Relaxed crystal structures

BaV8O21 (P-1), relaxed in HSE06:
{"group": "P-1", "cell": {"a": 7.087, "b": 7.779, "c": 14.891, "alpha": 88.86, "beta": 89.85, "gamma": 76.98}, "sites": [["Ba", "2i", 0.2368, 0.0498, 0.6885], ["V", "2i", 0.0446, 0.82, 0.927], ["V", "2i", 0.0831, 0.6624, 0.5212], ["V", "2i", 0.0702, 0.616, 0.7302], ["V", "2i", 0.1564, 0.3786, 0.927], ["V", "2i", 0.343, 0.6229, 0.0725], ["V", "2i", 0.4331, 0.3832, 0.2674], ["V", "2i", 0.4112, 0.3412, 0.4762], ["V", "2i", 0.4551, 0.1799, 0.0733], ["O", "1a", 0, 0, 0], ["O", "1d", 0.5, 0, 0], ["O", "2i", 0.0261, 0.909, 0.83], ["O", "2i", 0.0307, 0.8133, 0.4467], ["O", "2i", 0.0662, 0.763, 0.6236], ["O", "2i", 0.0956, 0.6117, 0.0338], ["O", "2i", 0.107, 0.5712, 0.8591], ["O", "2i", 0.142, 0.4246, 0.4677], ["O", "2i", 0.1308, 0.4237, 0.6911], ["O", "2i", 0.1711, 0.3361, 0.2614], ["O", "2i", 0.1913, 0.234, 0.048], ["O", "2i", 0.1921, 0.2286, 0.8558], ["O", "2i", 0.3044, 0.7716, 0.1423], ["O", "2i", 0.3087, 0.765, 0.9528], ["O", "2i", 0.3211, 0.6865, 0.7432], ["O", "2i", 0.3527, 0.5863, 0.5206], ["O", "2i", 0.3961, 0.571, 0.3077], ["O", "2i", 0.3929, 0.4267, 0.1401], ["O", "2i", 0.4025, 0.3868, 0.9649], ["O", "2i", 0.43, 0.1936, 0.5524], ["O", "2i", 0.448, 0.2356, 0.3757], ["O", "2i", 0.4835, 0.0901, 0.1701]]}
